Relaxed structures from a DFT study of interstitial He at the coherent twin boundary on (111) in SiC (F-43m)

They can include metastable forms and reference structures, such as a clean host or a free molecule. Learned potentials proposed many of the starting structures, and made any amorphous part.

A guest at one site (C168HeSi168), relaxed in r2SCAN:
337
Lattice="9.2414 -5.3355 0 0 10.671 0 0 0 35.2273" pbc="T T T"
C 4.62 -2.668 1.881
C 7.7 -2.668 1.881
C -0.001 0 1.881
C 3.08 0 1.881
C 6.16 0 1.881
C 1.539 2.668 1.881
C 4.62 2.668 1.881
C 7.7 2.668 1.881
C -0.001 5.336 1.881
C 3.08 5.335 1.881
C 6.16 5.336 1.881
C 1.539 8.003 1.881
Si 6.16 -3.557 2.508
Si 1.539 -0.889 2.508
Si 4.62 -0.889 2.508
Si 7.7 -0.889 2.508
Si -0.001 1.778 2.508
Si 3.08 1.778 2.508
Si 6.16 1.778 2.508
Si 1.539 4.446 2.508
Si 4.62 4.446 2.508
Si 7.7 4.446 2.508
Si -0.001 7.114 2.508
Si 3.08 7.114 2.508
C 6.16 -3.557 4.395
C 1.539 -0.889 4.395
C 4.62 -0.889 4.395
C 7.7 -0.889 4.395
C -0.001 1.778 4.395
C 3.08 1.778 4.395
C 6.16 1.778 4.395
C 1.539 4.446 4.395
C 4.62 4.446 4.395
C 7.7 4.446 4.395
C -0.001 7.114 4.395
C 3.08 7.114 4.395
Si 7.7 -4.446 5.022
Si 3.08 -1.779 5.022
Si 6.16 -1.779 5.022
Si 1.539 0.889 5.022
Si 4.62 0.889 5.022
Si 7.7 0.889 5.022
Si -0.001 3.557 5.022
Si 3.08 3.557 5.022
Si 6.16 3.557 5.022
Si 1.539 6.225 5.022
Si 4.62 6.225 5.022
Si -0.001 8.893 5.022
C 7.701 -4.446 6.909
C 3.08 -1.779 6.909
C 6.16 -1.779 6.909
C 1.54 0.889 6.909
C 4.62 0.889 6.909
C 7.701 0.889 6.909
C -0.001 3.557 6.909
C 3.08 3.557 6.909
C 6.16 3.557 6.909
C 1.54 6.225 6.909
C 4.62 6.225 6.909
C -0.001 8.893 6.909
Si 4.62 -2.668 7.541
Si 7.701 -2.668 7.541
Si -0.001 0 7.541
Si 3.08 0 7.541
Si 6.16 0 7.541
Si 1.54 2.668 7.541
Si 4.62 2.668 7.541
Si 7.701 2.668 7.541
Si -0.001 5.336 7.541
Si 3.08 5.336 7.541
Si 6.16 5.336 7.541
Si 1.54 8.003 7.541
C 4.62 -2.668 9.433
C 7.701 -2.668 9.433
C 0 0 9.433
C 3.08 0 9.433
C 6.16 0 9.433
C 1.54 2.668 9.433
C 4.62 2.668 9.433
C 7.701 2.668 9.433
C 0 5.335 9.433
C 3.08 5.335 9.433
C 6.16 5.335 9.433
C 1.54 8.003 9.433
Si 7.701 -4.446 10.059
Si 3.08 -1.779 10.059
Si 6.16 -1.779 10.059
Si 1.54 0.889 10.059
Si 4.62 0.889 10.059
Si 7.701 0.889 10.059
Si 0 3.557 10.059
Si 3.08 3.557 10.059
Si 6.16 3.557 10.059
Si 1.54 6.225 10.059
Si 4.62 6.225 10.059
Si 0 8.892 10.059
C 7.701 -4.446 11.945
C 3.08 -1.779 11.945
C 6.161 -1.779 11.945
C 1.54 0.889 11.945
C 4.62 0.889 11.945
C 7.701 0.889 11.945
C 0 3.557 11.945
C 3.08 3.557 11.945
C 6.161 3.557 11.945
C 1.54 6.225 11.945
C 4.62 6.225 11.945
C 0 8.892 11.945
Si 6.161 -3.557 12.573
Si 1.54 -0.889 12.573
Si 4.62 -0.889 12.573
Si 7.701 -0.889 12.573
Si 0 1.778 12.573
Si 3.08 1.778 12.573
Si 6.161 1.778 12.573
Si 1.54 4.446 12.573
Si 4.62 4.446 12.573
Si 7.701 4.446 12.573
Si 0 7.114 12.573
Si 3.08 7.114 12.573
C 6.161 -3.557 14.46
C 1.54 -0.889 14.46
C 4.621 -0.889 14.46
C 7.701 -0.889 14.46
C 0 1.778 14.46
C 3.08 1.778 14.46
C 6.161 1.778 14.46
C 1.54 4.446 14.46
C 4.621 4.446 14.46
C 7.701 4.446 14.46
C 0 7.114 14.46
C 3.08 7.114 14.46
Si 4.621 -2.668 15.088
Si 7.701 -2.668 15.088
Si 0 0 15.088
Si 3.08 0 15.088
Si 6.161 0 15.088
Si 1.54 2.668 15.088
Si 4.62 2.668 15.088
Si 7.701 2.668 15.088
Si 0 5.335 15.088
Si 3.08 5.335 15.088
Si 6.161 5.335 15.088
Si 1.54 8.003 15.088
C 4.621 -2.668 16.975
C 7.701 -2.668 16.975
C 0 0 16.975
C 3.08 0 16.974
C 6.161 0 16.975
C 1.54 2.667 16.974
C 4.62 2.668 16.974
C 7.701 2.668 16.975
C 0 5.335 16.975
C 3.08 5.335 16.975
C 6.161 5.335 16.975
C 1.54 8.003 16.975
Si 7.701 -4.446 17.602
Si 3.08 -1.778 17.602
Si 6.161 -1.779 17.602
Si 1.54 0.889 17.603
Si 4.62 0.889 17.603
Si 7.701 0.889 17.602
Si 0 3.557 17.602
Si 3.08 3.557 17.603
Si 6.16 3.557 17.602
Si 1.54 6.225 17.602
Si 4.621 6.225 17.602
Si 0 8.892 17.602
C 7.701 -4.447 19.489
C 3.08 -1.777 19.488
C 6.161 -1.779 19.489
C 1.54 0.889 19.49
C 4.621 0.889 19.49
C 7.701 0.889 19.489
C 0.001 3.556 19.489
C 3.08 3.557 19.49
C 6.16 3.556 19.489
C 1.54 6.225 19.489
C 4.62 6.225 19.489
C -0.001 8.892 19.489
Si 6.161 -3.557 20.117
Si 1.54 -0.889 20.117
Si 4.621 -0.889 20.117
Si 7.703 -0.89 20.116
Si 0 1.778 20.117
Si 3.08 1.778 20.119
Si 6.161 1.778 20.117
Si 1.541 4.446 20.117
Si 4.62 4.446 20.117
Si 7.699 4.445 20.116
Si 0 7.114 20.117
Si 3.08 7.116 20.116
C 6.161 -3.557 22.005
C 4.622 -0.889 22.004
C 7.705 -0.892 22.002
C -0.001 1.777 22.004
C 3.08 1.778 22.007
C 6.162 1.777 22.004
C 1.541 4.448 22.004
C 4.62 4.448 22.004
C 7.697 4.444 22.002
C 0 7.114 22.005
C 3.08 7.118 22.002
C 1.538 9.782 22.004
Si 4.622 -2.667 22.632
Si 7.702 -2.669 22.632
Si 3.08 -0.002 22.634
Si 6.166 -0.003 22.625
Si 1.538 2.669 22.634
Si 4.622 2.669 22.634
Si 7.7 2.666 22.632
Si 0.001 5.336 22.632
Si 3.08 5.341 22.625
Si 6.159 5.336 22.632
Si 9.236 5.332 22.625
Si 1.539 8.004 22.632
C 4.623 -2.666 24.52
C 7.701 -2.671 24.52
C 3.08 -0.007 24.518
C 6.18 -0.011 24.51
C 1.534 2.671 24.518
C 4.626 2.671 24.518
C 7.7 2.664 24.52
C 0.003 5.337 24.52
C 6.157 5.336 24.52
C 9.222 5.324 24.51
C 3.08 5.358 24.51
C 1.537 8.005 24.52
Si 1.501 0.867 25.138
Si 4.659 0.867 25.138
Si 3.08 3.601 25.138
Si 6.165 -1.784 25.154
Si 9.24 -1.778 25.152
Si 7.708 0.888 25.154
Si 6.162 3.557 25.152
Si 9.237 3.552 25.154
Si 1.538 6.231 25.154
Si 4.623 6.231 25.154
Si 7.694 6.223 25.154
Si 3.08 8.891 25.152
He 3.08 1.778 25.989
C 6.163 -1.781 27.048
C 9.236 -1.776 27.046
C 7.704 0.888 27.048
C 6.166 3.56 27.046
C 9.239 3.555 27.048
C 1.539 6.228 27.048
C 4.621 6.228 27.048
C 7.698 6.224 27.048
C 3.08 8.886 27.046
C 1.514 0.874 27.054
C 4.646 0.874 27.054
C 3.08 3.586 27.054
Si 4.622 -2.667 27.674
Si 7.7 -2.67 27.674
Si 3.08 -0.013 27.68
Si 6.17 -0.006 27.683
Si 1.529 2.674 27.68
Si 4.631 2.674 27.68
Si 7.701 2.666 27.674
Si 0.001 5.337 27.674
Si 3.08 5.347 27.683
Si 6.159 5.337 27.674
Si 9.231 5.33 27.683
Si 1.538 8.004 27.674
C 4.621 -2.667 29.562
C 7.701 -2.669 29.562
C 3.08 -0.001 29.564
C 6.165 -0.003 29.568
C 1.538 2.668 29.564
C 4.621 2.668 29.564
C 7.7 2.667 29.562
C 0 5.335 29.562
C 3.08 5.341 29.568
C 6.159 5.336 29.562
C 9.236 5.333 29.568
C 1.539 8.004 29.562
Si 6.16 -3.557 30.19
Si 9.239 -3.558 30.192
Si 4.622 -0.89 30.192
Si 7.703 -0.891 30.193
Si 3.08 1.778 30.189
Si 6.162 1.777 30.192
Si 1.54 4.448 30.192
Si 4.619 4.448 30.192
Si 7.698 4.445 30.193
Si -0.001 7.114 30.19
Si 3.08 7.117 30.193
Si 1.538 9.781 30.192
C 6.16 -3.557 32.078
C 9.24 -3.557 32.079
C 1.539 -0.889 32.079
C 4.62 -0.889 32.079
C 7.702 -0.89 32.08
C 3.08 1.778 32.077
C 6.16 1.778 32.079
C 1.54 4.447 32.079
C 4.62 4.447 32.079
C 7.699 4.445 32.08
C -0.001 7.114 32.078
C 3.08 7.116 32.08
Si 3.08 -1.778 32.707
Si 6.161 -1.779 32.706
Si 1.539 0.889 32.706
Si 4.62 0.889 32.706
Si 7.701 0.889 32.706
Si 0 3.557 32.707
Si 3.08 3.557 32.706
Si 6.159 3.557 32.707
Si 9.24 3.557 32.706
Si 1.54 6.225 32.706
Si 4.62 6.225 32.706
Si 7.7 6.224 32.706
C 7.7 -4.446 34.593
C 3.08 -1.778 34.594
C 6.16 -1.779 34.593
C 1.539 0.889 34.593
C 4.62 0.889 34.593
C 7.7 0.889 34.593
C -0.001 3.557 34.594
C 3.08 3.557 34.593
C 6.16 3.557 34.594
C 9.24 3.557 34.593
C 1.539 6.225 34.593
C 4.62 6.225 34.593
Si 4.62 -2.668 35.221
Si 7.7 -2.668 35.221
Si -0.001 0 35.221
Si 3.08 0 35.221
Si 6.16 0 35.221
Si 1.54 2.668 35.221
Si 4.62 2.668 35.221
Si 7.7 2.668 35.221
Si -0.001 5.335 35.221
Si 3.08 5.336 35.221
Si 6.16 5.335 35.221
Si 1.539 8.003 35.221

A guest at one site (C168HeSi168), relaxed in r2SCAN:
337
Lattice="9.2414 -5.3355 0 0 10.671 0 0 0 35.2273" pbc="T T T"
C 4.616 -2.665 1.873
C 7.698 -2.667 1.873
C 0 0 1.876
C 3.082 0.002 1.873
C 6.161 0 1.875
C 1.543 2.668 1.873
C 4.625 2.67 1.873
C 7.702 2.665 1.873
C 0 5.33 1.873
C 3.081 5.336 1.875
C 6.159 5.338 1.873
C 1.539 8.001 1.873
Si 6.155 -3.554 2.495
Si 1.543 -0.891 2.501
Si 4.62 -0.887 2.503
Si 7.7 -0.891 2.503
Si 0 1.782 2.501
Si 3.087 1.782 2.495
Si 6.163 1.778 2.503
Si 1.542 4.445 2.503
Si 4.621 4.448 2.503
Si 7.698 4.445 2.501
Si 0 7.107 2.495
Si 3.078 7.114 2.503
C 6.137 -3.543 4.383
C 1.552 -0.896 4.382
C 4.62 -0.885 4.392
C 7.698 -0.892 4.392
C 0 1.792 4.382
C 3.104 1.792 4.383
C 6.165 1.777 4.392
C 1.543 4.444 4.392
C 7.69 4.44 4.382
C 4.621 4.45 4.392
C 0 7.087 4.383
C 3.077 7.113 4.392
Si 7.655 -4.419 5.002
Si 3.082 -1.779 5.019
Si 6.156 -1.771 5.022
Si 1.587 0.916 5.002
Si 4.63 0.89 5.022
Si 7.697 0.881 5.022
Si 0 3.558 5.019
Si 3.086 3.565 5.022
Si 6.16 3.557 5.019
Si 1.544 6.216 5.022
Si 4.611 6.226 5.022
Si 0 8.839 5.002
He 0 0 5.651
C 7.689 -4.439 6.919
C 3.079 -1.778 6.91
C 6.158 -1.776 6.909
C 1.553 0.897 6.919
C 4.624 0.891 6.909
C 7.701 0.886 6.909
C 0 3.555 6.91
C 3.083 3.559 6.909
C 6.163 3.558 6.91
C 1.541 6.221 6.909
C 4.618 6.226 6.909
C 0 8.878 6.919
Si 4.618 -2.666 7.542
Si 7.697 -2.666 7.545
Si 3.084 0.003 7.545
Si 6.161 0 7.542
Si 1.545 2.669 7.545
Si 4.623 2.669 7.542
Si 7.702 2.664 7.545
Si 0 5.333 7.542
Si 3.081 5.336 7.542
Si 6.158 5.339 7.545
Si 1.539 7.999 7.545
Si 0 0 7.601
C 4.621 -2.668 9.436
C 7.701 -2.666 9.44
C 3.082 -0.001 9.44
C 6.161 0 9.436
C 1.54 2.669 9.44
C 4.621 2.668 9.436
C 7.7 2.667 9.44
C 0 5.336 9.436
C 3.081 5.336 9.436
C 6.16 5.335 9.44
C 1.542 8.003 9.44
C 0 0 9.465
Si 7.696 -4.443 10.072
Si 3.082 -1.779 10.065
Si 6.161 -1.778 10.063
Si 1.546 0.893 10.072
Si 4.622 0.89 10.063
Si 7.701 0.889 10.063
Si 0 3.558 10.064
Si 3.081 3.558 10.063
Si 6.16 3.557 10.064
Si 1.541 6.224 10.063
Si 4.62 6.225 10.063
Si 0 8.886 10.072
C 7.7 -4.445 11.955
C 3.081 -1.779 11.951
C 6.161 -1.778 11.951
C 1.542 0.89 11.955
C 4.622 0.89 11.951
C 7.702 0.889 11.951
C 0 3.557 11.951
C 3.081 3.557 11.951
C 6.161 3.557 11.951
C 1.541 6.224 11.951
C 4.62 6.225 11.951
C 0 8.891 11.955
Si 6.16 -3.556 12.581
Si 1.541 -0.89 12.581
Si 4.621 -0.889 12.579
Si 7.701 -0.889 12.579
Si 0 1.779 12.581
Si 3.082 1.78 12.581
Si 6.162 1.778 12.579
Si 1.541 4.446 12.579
Si 4.621 4.447 12.579
Si 7.701 4.446 12.581
Si 0 7.112 12.581
Si 3.08 7.114 12.579
C 6.161 -3.557 14.467
C 1.541 -0.889 14.467
C 4.621 -0.889 14.466
C 7.701 -0.889 14.466
C 0 1.779 14.467
C 3.082 1.779 14.467
C 6.162 1.778 14.466
C 1.541 4.446 14.466
C 4.621 4.447 14.466
C 7.701 4.446 14.467
C 0 7.113 14.467
C 3.081 7.114 14.466
Si 4.621 -2.667 15.094
Si 7.701 -2.668 15.094
Si 0 0 15.094
Si 3.081 0 15.094
Si 6.161 0 15.094
Si 1.541 2.668 15.094
Si 4.622 2.668 15.094
Si 7.702 2.667 15.094
Si 0 5.335 15.094
Si 3.081 5.336 15.094
Si 6.161 5.336 15.094
Si 1.541 8.003 15.094
C 4.621 -2.668 16.981
C 7.701 -2.668 16.981
C 0 0 16.981
C 3.081 0 16.981
C 6.161 0 16.98
C 1.541 2.668 16.981
C 4.621 2.668 16.981
C 7.702 2.668 16.981
C 0 5.335 16.981
C 3.081 5.336 16.98
C 6.161 5.336 16.981
C 1.541 8.003 16.981
Si 7.702 -4.446 17.608
Si 3.081 -1.778 17.608
Si 6.161 -1.778 17.608
Si 1.541 0.889 17.608
Si 4.621 0.889 17.608
Si 7.702 0.889 17.608
Si 0 3.557 17.608
Si 3.081 3.557 17.608
Si 6.161 3.557 17.608
Si 1.541 6.225 17.608
Si 4.621 6.225 17.608
Si 0 8.893 17.608
C 7.702 -4.446 19.495
C 3.081 -1.778 19.495
C 6.161 -1.778 19.495
C 1.541 0.889 19.495
C 4.621 0.889 19.495
C 7.702 0.889 19.495
C 0 3.557 19.495
C 3.081 3.557 19.495
C 6.161 3.557 19.495
C 1.541 6.225 19.495
C 4.621 6.225 19.495
C 0 8.893 19.495
Si 6.161 -3.557 20.122
Si 1.541 -0.889 20.122
Si 4.621 -0.889 20.122
Si 7.702 -0.889 20.122
Si 0 1.779 20.122
Si 3.081 1.779 20.122
Si 6.161 1.779 20.122
Si 1.541 4.446 20.122
Si 4.621 4.446 20.122
Si 7.702 4.446 20.122
Si 0 7.114 20.122
Si 3.081 7.114 20.122
C 6.161 -3.557 22.009
C 1.541 -0.889 22.009
C 4.621 -0.889 22.009
C 7.702 -0.889 22.009
C 0 1.779 22.009
C 3.081 1.779 22.009
C 6.161 1.779 22.009
C 1.541 4.446 22.009
C 4.621 4.446 22.009
C 7.702 4.446 22.009
C 0 7.114 22.009
C 3.081 7.114 22.009
Si 4.621 -2.668 22.636
Si 7.702 -2.668 22.636
Si 0 0 22.636
Si 3.081 0 22.636
Si 6.161 0 22.636
Si 1.541 2.668 22.636
Si 4.621 2.668 22.636
Si 7.702 2.668 22.636
Si 0 5.336 22.636
Si 3.081 5.336 22.636
Si 6.161 5.336 22.636
Si 1.541 8.003 22.636
C 4.621 -2.668 24.522
C 7.701 -2.668 24.522
C 0 0 24.522
C 3.081 0 24.522
C 6.161 0 24.522
C 1.541 2.668 24.522
C 4.621 2.668 24.522
C 7.701 2.668 24.522
C 0 5.336 24.522
C 3.081 5.336 24.522
C 6.161 5.336 24.522
C 1.541 8.003 24.522
Si 7.701 -4.446 25.154
Si 3.081 -1.778 25.154
Si 6.161 -1.778 25.154
Si 1.541 0.889 25.154
Si 4.621 0.889 25.154
Si 7.701 0.889 25.154
Si 0 3.557 25.154
Si 3.081 3.557 25.154
Si 6.161 3.557 25.154
Si 1.541 6.225 25.154
Si 4.621 6.225 25.154
Si 0 8.893 25.154
C 7.701 -4.446 27.046
C 3.081 -1.778 27.046
C 6.161 -1.778 27.046
C 1.54 0.889 27.046
C 4.621 0.889 27.046
C 7.701 0.889 27.046
C 0 3.557 27.046
C 3.081 3.557 27.046
C 6.161 3.557 27.046
C 1.54 6.225 27.046
C 4.621 6.225 27.046
C 0 8.893 27.046
Si 4.621 -2.668 27.672
Si 7.701 -2.668 27.672
Si 0 0 27.672
Si 3.081 0 27.672
Si 6.161 0 27.672
Si 1.54 2.668 27.672
Si 4.621 2.668 27.672
Si 7.701 2.668 27.672
Si 0 5.336 27.672
Si 3.081 5.336 27.672
Si 6.161 5.336 27.672
Si 1.54 8.003 27.672
C 4.621 -2.668 29.558
C 7.701 -2.668 29.558
C 0 0 29.558
C 3.081 0 29.558
C 6.161 0 29.558
C 1.54 2.668 29.558
C 4.621 2.668 29.558
C 7.701 2.668 29.558
C 0 5.336 29.558
C 3.081 5.336 29.558
C 6.161 5.336 29.558
C 1.54 8.003 29.558
Si 6.161 -3.557 30.186
Si 1.54 -0.889 30.186
Si 4.621 -0.889 30.186
Si 7.701 -0.889 30.186
Si 0 1.778 30.186
Si 3.081 1.779 30.186
Si 6.161 1.779 30.186
Si 1.54 4.446 30.186
Si 4.621 4.446 30.186
Si 7.701 4.446 30.186
Si 0 7.114 30.186
Si 3.081 7.114 30.186
C 6.161 -3.557 32.073
C 1.54 -0.889 32.072
C 4.621 -0.889 32.072
C 7.701 -0.889 32.072
C 0 1.778 32.072
C 3.081 1.779 32.073
C 6.161 1.779 32.072
C 1.54 4.446 32.072
C 4.621 4.447 32.072
C 7.701 4.446 32.072
C 0 7.114 32.073
C 3.08 7.114 32.072
Si 7.701 -4.446 32.7
Si 3.08 -1.778 32.7
Si 6.161 -1.778 32.7
Si 1.54 0.889 32.7
Si 4.621 0.89 32.7
Si 7.701 0.889 32.7
Si 0 3.557 32.7
Si 3.081 3.557 32.7
Si 6.162 3.557 32.7
Si 1.54 6.224 32.7
Si 4.621 6.225 32.7
Si 0 8.893 32.7
C 7.701 -4.446 34.587
C 3.079 -1.778 34.586
C 6.16 -1.778 34.587
C 1.54 0.889 34.587
C 4.622 0.89 34.587
C 7.701 0.888 34.587
C 0 3.556 34.586
C 3.081 3.557 34.587
C 6.162 3.558 34.586
C 1.54 6.224 34.587
C 4.62 6.225 34.587
C 0 8.893 34.587
Si 4.619 -2.667 35.213
Si 7.7 -2.668 35.214
Si 0 0 35.216
Si 3.081 0.001 35.214
Si 6.161 0 35.215
Si 1.541 2.668 35.214
Si 4.623 2.669 35.213
Si 7.702 2.667 35.214
Si 0 5.333 35.213
Si 3.081 5.336 35.215
Si 6.161 5.337 35.214
Si 1.54 8.003 35.214
